Relaxed point defects in Mg3Ga2Se6 (P1)

Each is one defect in a periodic cell, named by the atoms that it adds and removes. Nearby atoms may have rearranged, and its site needn't be the most stable one. Unless it was free, the lattice is the bulk crystal's, which may come from another functional.

One Mg vacancy (Ga12Mg17Se36), relaxed in r2SCAN+rVV10:
65
Lattice="4.4434 10.1227 -5.8187 11.0212 -2.294 -5.7632 -0.1297 11.8047 -17.5028" pbc="T T T"
Se 9.622 18.17 -24.431
Se 14.62 15.188 -23.517
Ga 8.704 13.804 -23.305
Ga 5.394 20.026 -23.297
Se 10.812 14.75 -22.632
Ga 10.268 17.116 -22.419
Se 8.007 11.98 -21.755
Se 4.739 18.227 -21.675
Mg 9.999 10.292 -21.387
Mg 6.722 16.476 -21.401
Se 12.154 11.271 -20.514
Se 8.854 17.521 -20.543
Mg 3.723 13.654 -20.273
Mg 11.542 13.755 -20.305
Se 5.875 14.885 -19.575
Se 9.135 8.702 -19.544
Mg 7.642 13 -19.346
Mg 10.968 6.911 -19.226
Se 1.91 14.243 -18.619
Se 9.706 14.244 -18.604
Se 6.841 11.204 -17.74
Ga 5.423 16.016 -17.452
Ga 8.738 9.85 -17.427
Se 3.076 10.851 -16.888
Se 10.856 10.842 -16.805
Ga 10.302 13.209 -16.578
Ga 2.622 13.264 -16.584
Se 8.065 8.025 -15.888
Se 4.759 14.322 -15.859
Mg 6.682 12.604 -15.646
Mg 10.03 6.268 -15.466
Se 12.198 7.361 -14.677
Se 8.848 13.542 -14.713
Mg 3.734 9.854 -14.575
Mg 11.474 9.808 -14.501
Se 5.937 10.974 -13.763
Se 9.264 4.677 -13.657
Mg 7.657 9.037 -13.497
Mg 15.404 9.063 -13.429
Se 2.043 10.472 -12.772
Se 9.721 10.294 -12.738
Se 4.391 14.173 -12.258
Se 14.593 7.213 -11.845
Se 6.843 7.303 -11.849
Ga 8.749 5.91 -11.7
Ga 5.744 12.176 -11.679
Se 3.1 6.921 -10.984
Se 10.889 6.856 -11
Ga 2.581 9.302 -10.792
Ga 10.349 9.207 -10.739
Se 8.078 4.127 -10.051
Se 4.807 10.469 -10.116
Mg 10.111 2.51 -9.757
Mg 6.719 8.63 -9.711
Se 8.929 9.524 -8.851
Mg 3.539 5.796 -8.693
Mg 11.528 5.881 -8.673
Se 12.208 3.396 -8.646
Se 9.23 0.849 -7.952
Se 5.754 6.996 -7.892
Mg 7.643 5.172 -7.679
Se 1.556 5.835 -6.697
Se 6.926 3.359 -6.059
Se 3.383 2.941 -5.08
Ga 2.709 5.237 -4.629
